Relaxed crystal structures

LiCoC4O4 (P-43m), relaxed in r2SCAN:
{"group": "P-43m", "cell": {"a": 5.56}, "sites": [["Li", "1a", 0, 0, 0], ["Co", "1b", 0.5, 0.5, 0.5], ["C", "4e", 0.3202, 0.3202, 0.3202], ["O", "4e", 0.1994, 0.1994, 0.1994]]}

Li7CuCo8C32O32 (P-43m), relaxed in r2SCAN:
{"group": "P-43m", "cell": {"a": 11.145}, "sites": [["Cu", "1a", 0, 0, 0], ["Li", "1b", 0.5, 0.5, 0.5], ["Li", "3c", 0, 0.5, 0.5], ["Li", "3d", 0.5, 0, 0], ["Co", "4e", 0.2531, 0.2531, 0.2531], ["Co", "4e", 0.7502, 0.7502, 0.7502], ["O", "4e", 0.1031, 0.1031, 0.1031], ["C", "4e", 0.1635, 0.1635, 0.1635], ["O", "4e", 0.6001, 0.6001, 0.6001], ["C", "4e", 0.6604, 0.6604, 0.6604], ["O", "12i", 0.0998, 0.0998, 0.6002], ["C", "12i", 0.16, 0.16, 0.6604], ["O", "12i", 0.5981, 0.5981, 0.1011], ["C", "12i", 0.6577, 0.6577, 0.1626]]}

Li7AgCo8C32O32 (R3m), relaxed in r2SCAN:
{"group": "R3m", "cell": {"a": 15.866, "c": 18.954}, "sites": [["Ag", "3a", 0, 0, 0.9022], ["Li", "3a", 0, 0, 0.5103], ["Li", "9b", 0.4947, 0.5053, 0.0114], ["Li", "9b", 0.5059, 0.4941, 0.4976], ["Co", "3a", 0, 0, 0.2509], ["Co", "3a", 0, 0, 0.7675], ["Co", "9b", 0.4936, 0.5064, 0.2651], ["Co", "9b", 0.5037, 0.4963, 0.7516], ["O", "3a", 0, 0, 0.0973], ["C", "3a", 0, 0, 0.1579], ["O", "3a", 0, 0, 0.6153], ["C", "3a", 0, 0, 0.6761], ["O", "9b", 0.4889, 0.5111, 0.1126], ["C", "9b", 0.4907, 0.5093, 0.1739], ["O", "9b", 0.5058, 0.4942, 0.5989], ["C", "9b", 0.5056, 0.4944, 0.6603], ["O", "9b", 0.9281, 0.0719, 0.9755], ["C", "9b", 0.8875, 0.1125, 0.9582], ["O", "9b", 0.934, 0.066, 0.4781], ["C", "9b", 0.8952, 0.1048, 0.4536], ["O", "9b", 0.4329, 0.5671, 0.967], ["C", "9b", 0.3928, 0.6072, 0.9466], ["O", "9b", 0.4365, 0.5635, 0.4687], ["C", "9b", 0.3951, 0.6049, 0.4573], ["O", "18c", 0.4379, 0.3701, 0.9855], ["C", "18c", 0.4014, 0.2909, 0.964], ["O", "18c", 0.4311, 0.3636, 0.4643], ["C", "18c", 0.3884, 0.2828, 0.446]]}

Li15Ni2Co15C64O64 (R3m), relaxed in r2SCAN:
{"group": "R3m", "cell": {"a": 15.675, "c": 38.604}, "sites": [["Ni", "3a", 0, 0, 0.937], ["Ni", "3a", 0, 0, 0.6252], ["Li", "3a", 0, 0, 0.25], ["Li", "3a", 0, 0, 0.4955], ["Li", "3a", 0, 0, 0.7587], ["Li", "9b", 0.4949, 0.5051, 0.006], ["Li", "9b", 0.5, 0.5, 0.2507], ["Li", "9b", 0.504, 0.496, 0.5037], ["Li", "9b", 0.4975, 0.5025, 0.748], ["Co", "3a", 0, 0, 0.1223], ["Co", "3a", 0, 0, 0.3752], ["Co", "3a", 0, 0, 0.8802], ["Co", "9b", 0.5026, 0.4974, 0.129], ["Co", "9b", 0.4953, 0.5047, 0.3743], ["Co", "9b", 0.501, 0.499, 0.6277], ["Co", "9b", 0.5001, 0.4999, 0.8733], ["O", "3a", 0, 0, 0.0468], ["O", "3a", 0, 0, 0.3002], ["O", "3a", 0, 0, 0.5493], ["O", "3a", 0, 0, 0.8062], ["C", "3a", 0, 0, 0.0765], ["C", "3a", 0, 0, 0.3303], ["C", "3a", 0, 0, 0.5789], ["C", "3a", 0, 0, 0.8367], ["O", "9b", 0.5075, 0.4925, 0.0542], ["O", "9b", 0.4833, 0.5167, 0.2998], ["O", "9b", 0.5115, 0.4885, 0.5531], ["O", "9b", 0.4976, 0.5024, 0.7982], ["C", "9b", 0.5058, 0.4942, 0.0843], ["C", "9b", 0.489, 0.511, 0.3297], ["C", "9b", 0.507, 0.493, 0.5831], ["C", "9b", 0.4986, 0.5014, 0.8283], ["O", "9b", 0.0621, 0.9379, 0.9738], ["O", "9b", 0.0669, 0.9331, 0.2332], ["O", "9b", 0.0676, 0.9324, 0.4845], ["O", "9b", 0.065, 0.935, 0.7386], ["C", "9b", 0.1044, 0.8956, 0.9697], ["C", "9b", 0.1069, 0.8931, 0.2224], ["C", "9b", 0.1086, 0.8914, 0.4755], ["C", "9b", 0.1042, 0.8958, 0.7264], ["O", "9b", 0.5652, 0.4348, 0.9844], ["O", "9b", 0.5674, 0.4326, 0.2448], ["O", "9b", 0.5665, 0.4335, 0.4811], ["O", "9b", 0.566, 0.434, 0.7334], ["C", "9b", 0.6046, 0.3954, 0.9742], ["C", "9b", 0.6093, 0.3907, 0.2361], ["C", "9b", 0.6067, 0.3933, 0.4703], ["C", "9b", 0.6064, 0.3936, 0.7234], ["O", "18c", 0.5707, 0.6345, 0.9887], ["O", "18c", 0.5638, 0.6323, 0.2317], ["O", "18c", 0.5658, 0.6316, 0.4892], ["O", "18c", 0.5687, 0.635, 0.7305], ["C", "18c", 0.6097, 0.7147, 0.9778], ["C", "18c", 0.6056, 0.7129, 0.2214], ["C", "18c", 0.6034, 0.7114, 0.4785], ["C", "18c", 0.6115, 0.7162, 0.7211]]}

Li7Co8C32O32I (R3m), relaxed in r2SCAN:
{"group": "R3m", "cell": {"a": 15.988, "c": 18.617}, "sites": [["I", "3a", 0, 0, 0.8981], ["Li", "3a", 0, 0, 0.4361], ["Li", "9b", 0.5035, 0.4965, 0.0107], ["Li", "9b", 0.5008, 0.4992, 0.5127], ["Co", "3a", 0, 0, 0.2894], ["Co", "3a", 0, 0, 0.7594], ["Co", "9b", 0.4984, 0.5016, 0.2642], ["Co", "9b", 0.4974, 0.5026, 0.7678], ["O", "3a", 0, 0, 0.1328], ["C", "3a", 0, 0, 0.1941], ["O", "3a", 0, 0, 0.6039], ["C", "3a", 0, 0, 0.6648], ["O", "9b", 0.5204, 0.4796, 0.1121], ["C", "9b", 0.5127, 0.4873, 0.1739], ["O", "9b", 0.4852, 0.5148, 0.6133], ["C", "9b", 0.4901, 0.5099, 0.6754], ["O", "9b", 0.9136, 0.0864, 1.0288], ["C", "9b", 0.8823, 0.1177, 0.9882], ["O", "9b", 0.9329, 0.0671, 0.4678], ["C", "9b", 0.8917, 0.1083, 0.4551], ["O", "9b", 0.4345, 0.5655, 0.9953], ["C", "9b", 0.3937, 0.6063, 0.9802], ["O", "9b", 0.4378, 0.5622, 0.4509], ["C", "9b", 0.3972, 0.6028, 0.4388], ["O", "18c", 0.4412, 0.3705, 0.969], ["C", "18c", 0.3995, 0.2893, 0.9523], ["O", "18c", 0.4293, 0.3642, 0.4906], ["C", "18c", 0.3929, 0.2855, 0.4686]]}

Li7TlCo8C32O32 (R3m), relaxed in r2SCAN:
{"group": "R3m", "cell": {"a": 16.018, "c": 18.694}, "sites": [["Tl", "3a", 0, 0, 0.9433], ["Li", "3a", 0, 0, 0.4899], ["Li", "9b", 0.4996, 0.5004, -0.0025], ["Li", "9b", 0.4991, 0.5009, 0.5025], ["Co", "3a", 0, 0, 0.2607], ["Co", "3a", 0, 0, 0.7504], ["Co", "9b", 0.4945, 0.5055, 0.2522], ["Co", "9b", 0.4978, 0.5022, 0.7588], ["O", "3a", 0, 0, 0.1051], ["C", "3a", 0, 0, 0.1667], ["O", "3a", 0, 0, 0.5955], ["C", "3a", 0, 0, 0.6574], ["O", "9b", 0.5113, 0.4887, 0.0993], ["C", "9b", 0.5055, 0.4945, 0.1609], ["O", "9b", 0.4879, 0.5121, 0.6047], ["C", "9b", 0.4922, 0.5078, 0.6667], ["O", "9b", 0.9116, 0.0884, 1.0109], ["C", "9b", 0.8788, 0.1212, 0.9724], ["O", "9b", 0.9324, 0.0676, 0.4638], ["C", "9b", 0.8917, 0.1083, 0.4488], ["O", "9b", 0.4322, 0.5678, 0.9765], ["C", "9b", 0.3924, 0.6076, 0.9565], ["O", "9b", 0.4337, 0.5663, 0.461], ["C", "9b", 0.3934, 0.6066, 0.444], ["O", "18c", 0.4421, 0.3735, 0.9584], ["C", "18c", 0.4051, 0.293, 0.9414], ["O", "18c", 0.4305, 0.3649, 0.479], ["C", "18c", 0.3933, 0.2858, 0.4584]]}

Li7Co8GaC32O32 (R3m), relaxed in r2SCAN:
{"group": "R3m", "cell": {"a": 16.018, "c": 18.742}, "sites": [["Ga", "3a", 0, 0, 0.9564], ["Li", "3a", 0, 0, 0.4995], ["Li", "9b", 0.4976, 0.5024, 0.0007], ["Li", "9b", 0.5004, 0.4996, 0.5021], ["Co", "3a", 0, 0, 0.2529], ["Co", "3a", 0, 0, 0.7579], ["Co", "9b", 0.4935, 0.5065, 0.2567], ["Co", "9b", 0.4997, 0.5003, 0.7591], ["O", "3a", 0, 0, 0.0978], ["C", "3a", 0, 0, 0.1595], ["O", "3a", 0, 0, 0.6034], ["C", "3a", 0, 0, 0.6653], ["O", "9b", 0.5037, 0.4963, 0.1029], ["C", "9b", 0.5003, 0.4997, 0.1648], ["O", "9b", 0.4957, 0.5043, 0.6048], ["C", "9b", 0.4975, 0.5025, 0.6669], ["O", "9b", 0.9155, 0.0845, 1.0043], ["C", "9b", 0.8805, 0.1195, 0.97], ["O", "9b", 0.9332, 0.0668, 0.47], ["C", "9b", 0.8929, 0.1071, 0.4529], ["O", "9b", 0.4317, 0.5683, 0.9708], ["C", "9b", 0.3922, 0.6078, 0.9497], ["O", "9b", 0.4335, 0.5665, 0.4687], ["C", "9b", 0.3932, 0.6068, 0.4519], ["O", "18c", 0.4414, 0.3733, 0.9661], ["C", "18c", 0.4055, 0.2932, 0.9483], ["O", "18c", 0.4308, 0.3648, 0.4753], ["C", "18c", 0.3919, 0.285, 0.4563]]}

Li13Ag3Co16C64O64 (R3m), relaxed in r2SCAN:
{"group": "R3m", "cell": {"a": 31.279, "c": 9.82}, "sites": [["Ag", "9b", 0.8784, 0.1216, 0.7576], ["Li", "3a", 0, 0, 0.5272], ["Li", "9b", 0.7482, 0.2518, 0.4941], ["Li", "9b", 0.8327, 0.1673, 0.1602], ["Li", "18c", 0.0016, 0.2513, 0.4948], ["Co", "3a", 0, 0, 0.0419], ["Co", "9b", 0.9155, 0.0845, 0.33], ["Co", "9b", 0.8342, 0.1658, 0.6668], ["Co", "9b", 0.0853, 0.9147, 0.6738], ["Co", "18c", 0.7482, 0.9986, 0.0063], ["C", "3a", 0, 0, 0.2165], ["O", "3a", 0, 0, 0.3364], ["C", "9b", 0.9698, 0.0302, 0.9776], ["O", "9b", 0.9499, 0.0501, 0.9357], ["C", "9b", 0.9156, 0.0844, 0.507], ["O", "9b", 0.9156, 0.0844, 0.6256], ["C", "9b", 0.8861, 0.1139, 0.2631], ["O", "9b", 0.8665, 0.1335, 0.2138], ["C", "18c", 0.9759, 0.1145, 0.2721], ["O", "18c", 0.0164, 0.1352, 0.2327], ["C", "9b", 0.8037, 0.1963, 0.6109], ["O", "9b", 0.7836, 0.2164, 0.5728], ["C", "9b", 0.8321, 0.1679, 0.8448], ["O", "9b", 0.8293, 0.1707, 0.9619], ["C", "18c", 0.8936, 0.1992, 0.5976], ["O", "18c", 0.9322, 0.2223, 0.5486], ["C", "9b", 0.0865, 0.9135, 0.85], ["O", "9b", 0.0873, 0.9127, 0.9684], ["C", "9b", 0.0543, 0.9457, 0.6277], ["O", "9b", 0.0336, 0.9664, 0.5967], ["C", "18c", 0.1447, 0.9469, 0.6108], ["O", "18c", 0.1849, 0.9691, 0.5686], ["C", "18c", 0.809, 0.0292, 0.948], ["O", "18c", 0.849, 0.0503, 0.9062], ["C", "18c", 0.7474, 0.997, 0.1823], ["O", "18c", 0.7464, 0.9954, 0.3009], ["C", "18c", 0.7194, 0.0298, 0.9467], ["O", "18c", 0.7001, 0.0507, 0.9051], ["C", "18c", 0.7188, 0.9392, 0.9419], ["O", "18c", 0.6989, 0.8993, 0.8985]]}

Li7Co8AuC32O32 (R3m), relaxed in r2SCAN:
{"group": "R3m", "cell": {"a": 15.833, "c": 19.029}, "sites": [["Au", "3a", 0, 0, 0.89], ["Li", "3a", 0, 0, 0.504], ["Li", "9b", 0.4989, 0.5011, 0.0114], ["Li", "9b", 0.505, 0.495, 0.5], ["Co", "3a", 0, 0, 0.2654], ["Co", "3a", 0, 0, 0.7615], ["Co", "9b", 0.4994, 0.5006, 0.2646], ["Co", "9b", 0.5022, 0.4978, 0.7524], ["O", "3a", 0, 0, 0.1124], ["C", "3a", 0, 0, 0.1727], ["O", "3a", 0, 0, 0.6102], ["C", "3a", 0, 0, 0.6707], ["O", "9b", 0.5024, 0.4976, 0.1126], ["C", "9b", 0.5013, 0.4987, 0.1738], ["O", "9b", 0.5011, 0.4989, 0.6003], ["C", "9b", 0.5022, 0.4978, 0.6614], ["O", "9b", 0.9326, 0.0674, 0.9823], ["C", "9b", 0.8925, 0.1075, 0.9629], ["O", "9b", 0.9335, 0.0665, 0.4755], ["C", "9b", 0.8943, 0.1057, 0.4522], ["O", "9b", 0.4334, 0.5666, 0.9802], ["C", "9b", 0.393, 0.607, 0.9605], ["O", "9b", 0.4371, 0.5629, 0.4626], ["C", "9b", 0.3958, 0.6042, 0.4509], ["O", "18c", 0.4359, 0.3675, 0.9796], ["C", "18c", 0.3945, 0.2869, 0.9603], ["O", "18c", 0.4319, 0.3643, 0.4677], ["C", "18c", 0.3903, 0.2839, 0.4482]]}

Li8Co8C32O31Se (R3m), relaxed in r2SCAN:
{"group": "R3m", "cell": {"a": 15.7, "c": 19.417}, "sites": [["Li", "3a", 0, 0, 0.972], ["Li", "3a", 0, 0, 0.5785], ["Li", "9b", 0.4962, 0.5038, 0.0837], ["Li", "9b", 0.5053, 0.4947, 0.5681], ["Co", "3a", 0, 0, 0.3273], ["Co", "3a", 0, 0, 0.8297], ["Co", "9b", 0.4935, 0.5065, 0.3288], ["Co", "9b", 0.5035, 0.4965, 0.8166], ["Se", "3a", 0, 0, 0.1512], ["C", "3a", 0, 0, 0.2387], ["O", "3a", 0, 0, 0.6804], ["C", "3a", 0, 0, 0.74], ["O", "9b", 0.4816, 0.5184, 0.1809], ["C", "9b", 0.4848, 0.5152, 0.2406], ["O", "9b", 0.5054, 0.4946, 0.6674], ["C", "9b", 0.5051, 0.4949, 0.7273], ["O", "9b", 0.933, 0.067, 1.0044], ["C", "9b", 0.8902, 0.1098, 1.0039], ["O", "9b", 0.9341, 0.0659, 0.5437], ["C", "9b", 0.8953, 0.1047, 0.5183], ["O", "9b", 0.4352, 0.5648, 1.0368], ["C", "9b", 0.3938, 0.6062, 1.0215], ["O", "9b", 0.4357, 0.5643, 0.538], ["C", "9b", 0.3946, 0.6054, 0.522], ["O", "18c", 0.4347, 0.3667, 1.0575], ["C", "18c", 0.3987, 0.289, 1.0327], ["O", "18c", 0.4301, 0.3642, 0.5321], ["C", "18c", 0.3886, 0.2837, 0.512]]}

Li7AgCo8C32O32 (Cm), relaxed in r2SCAN:
{"group": "Cm", "cell": {"a": 15.576, "b": 15.87, "c": 10.755, "beta": 89.46}, "sites": [["Ag", "2a", 0.8047, 0, 0.0059], ["Li", "2a", -0.0023, 0, 0.5089], ["Li", "2a", 0.5026, 0, 0.9992], ["Li", "2a", 0.5181, 0, 0.4781], ["Li", "4b", 0.7316, 0.2661, -0.0034], ["Li", "4b", 0.7331, 0.2586, 0.4921], ["Co", "2a", 0.2402, 0, 0.227], ["Co", "2a", 0.2624, 0, 0.7243], ["Co", "2a", 0.7648, 0, 0.2429], ["Co", "2a", 0.7477, 0, 0.777], ["Co", "4b", -0.0187, 0.2446, 0.2527], ["Co", "4b", -0.0189, 0.2472, 0.7558], ["C", "2a", 0.8761, 0, 0.2005], ["O", "2a", 0.9499, 0, 0.1937], ["C", "2a", 0.6738, 0, 0.149], ["O", "2a", 0.6074, 0, 0.1003], ["C", "4b", 0.7529, 0.0903, 0.3332], ["O", "4b", 0.7415, 0.1484, 0.3965], ["C", "4b", 0.7335, 0.0973, 0.8515], ["O", "4b", 0.7214, 0.1647, 0.8898], ["C", "2a", 0.8471, 0, 0.6995], ["O", "2a", 0.9108, 0, 0.6442], ["C", "2a", 0.6694, 0, 0.6643], ["O", "2a", 0.6186, 0, 0.5866], ["O", "2a", 0.1146, 0, 0.0275], ["C", "2a", 0.1627, 0, 0.1077], ["O", "4b", -0.0552, 0.1088, 0.9265], ["C", "4b", -0.0381, 0.1627, 0.8584], ["O", "2a", 0.1108, 0, 0.5714], ["C", "2a", 0.1727, 0, 0.6309], ["O", "4b", -0.0232, 0.1064, 0.4283], ["C", "4b", -0.0217, 0.1623, 0.3584], ["O", "2a", 0.4085, 0, 0.112], ["C", "2a", 0.3401, 0, 0.1573], ["O", "4b", 0.5009, 0.0999, 0.899], ["C", "4b", 0.4919, 0.162, 0.8425], ["O", "2a", 0.4214, 0, 0.5839], ["C", "2a", 0.3568, 0, 0.6388], ["O", "4b", 0.5165, 0.0986, 0.379], ["C", "4b", 0.5, 0.1615, 0.3288], ["O", "4b", 0.8243, 0.247, 0.1104], ["C", "4b", 0.887, 0.2467, 0.1686], ["O", "4b", 0.6253, 0.2781, 0.0846], ["C", "4b", 0.5667, 0.2705, 0.1512], ["O", "4b", 0.7551, 0.3539, 0.884], ["C", "4b", 0.7584, 0.4122, 0.8188], ["O", "4b", 0.8344, 0.2562, 0.5932], ["C", "4b", 0.8934, 0.2526, 0.6589], ["O", "4b", 0.6346, 0.2639, 0.6029], ["C", "4b", 0.5733, 0.2628, 0.6659], ["O", "4b", 0.7251, 0.3491, 0.3765], ["C", "4b", 0.7294, 0.4102, 0.3161]]}

Li7AgCo8C32O32 (R3m), relaxed in r2SCAN:
{"group": "R3m", "cell": {"a": 15.96, "c": 18.67}, "sites": [["Ag", "3a", 0, 0, 0.8926], ["Li", "3a", 0, 0, 0.4193], ["Li", "9b", 0.5027, 0.4973, -0.0023], ["Li", "9b", 0.4996, 0.5004, 0.5015], ["Co", "3a", 0, 0, 0.2703], ["Co", "3a", 0, 0, 0.7562], ["Co", "9b", 0.5015, 0.4985, 0.255], ["Co", "9b", 0.4971, 0.5029, 0.7565], ["O", "3a", 0, 0, 0.1143], ["C", "3a", 0, 0, 0.1756], ["O", "3a", 0, 0, 0.6009], ["C", "3a", 0, 0, 0.6621], ["O", "9b", 0.5071, 0.4929, 0.1004], ["C", "9b", 0.5051, 0.4949, 0.1627], ["O", "9b", 0.4858, 0.5142, 0.6026], ["C", "9b", 0.4903, 0.5097, 0.6645], ["O", "9b", 0.9327, 0.0673, 0.978], ["C", "9b", 0.8932, 0.1068, 0.9568], ["O", "9b", 0.9333, 0.0667, 0.4523], ["C", "9b", 0.8918, 0.1082, 0.4423], ["O", "9b", 0.4349, 0.5651, 0.9746], ["C", "9b", 0.3938, 0.6062, 0.9607], ["O", "9b", 0.4361, 0.5639, 0.4554], ["C", "9b", 0.3948, 0.6052, 0.4446], ["O", "18c", 0.4342, 0.3657, 0.966], ["C", "18c", 0.3918, 0.2848, 0.9488], ["O", "18c", 0.4336, 0.3655, 0.4781], ["C", "18c", 0.395, 0.2863, 0.4569]]}

Li7CuCo8C32O32 (R3m), relaxed in r2SCAN:
{"group": "R3m", "cell": {"a": 15.712, "c": 19.117}, "sites": [["Cu", "3a", 0, 0, 0.8926], ["Li", "3a", 0, 0, 0.5183], ["Li", "9b", 0.495, 0.505, 0.0046], ["Li", "9b", 0.5065, 0.4935, 0.5025], ["Co", "3a", 0, 0, 0.2403], ["Co", "3a", 0, 0, 0.7712], ["Co", "9b", 0.4972, 0.5028, 0.2562], ["Co", "9b", 0.5047, 0.4953, 0.7533], ["O", "3a", 0, 0, 0.0879], ["C", "3a", 0, 0, 0.148], ["O", "3a", 0, 0, 0.6205], ["C", "3a", 0, 0, 0.681], ["O", "9b", 0.4885, 0.5115, 0.1053], ["C", "9b", 0.4916, 0.5084, 0.166], ["O", "9b", 0.511, 0.489, 0.6022], ["C", "9b", 0.509, 0.491, 0.663], ["O", "9b", 0.9349, 0.0651, 0.9533], ["C", "9b", 0.8927, 0.1073, 0.9426], ["O", "9b", 0.934, 0.066, 0.485], ["C", "9b", 0.8956, 0.1044, 0.4583], ["O", "9b", 0.4333, 0.5667, 0.9583], ["C", "9b", 0.3932, 0.6068, 0.9366], ["O", "9b", 0.4361, 0.5639, 0.4803], ["C", "9b", 0.3947, 0.6053, 0.4656], ["O", "18c", 0.4335, 0.3675, 0.9785], ["C", "18c", 0.3951, 0.2878, 0.9565], ["O", "18c", 0.4311, 0.365, 0.4643], ["C", "18c", 0.3879, 0.2834, 0.4464]]}

Li8Co7IrC32O32 (P-43m), relaxed in r2SCAN:
{"group": "P-43m", "cell": {"a": 11.165}, "sites": [["Ir", "1a", 0, 0, 0], ["Co", "1b", 0.5, 0.5, 0.5], ["Co", "3c", 0, 0.5, 0.5], ["Co", "3d", 0.5, 0, 0], ["Li", "4e", 0.2558, 0.2558, 0.2558], ["Li", "4e", 0.7503, 0.7503, 0.7503], ["C", "4e", 0.0972, 0.0972, 0.0972], ["O", "4e", 0.1574, 0.1574, 0.1574], ["C", "4e", 0.5897, 0.5897, 0.5897], ["O", "4e", 0.6499, 0.6499, 0.6499], ["C", "12i", 0.0898, 0.0898, 0.5894], ["O", "12i", 0.1502, 0.1502, 0.649], ["C", "12i", 0.5887, 0.5887, 0.091], ["O", "12i", 0.6476, 0.6476, 0.1533]]}
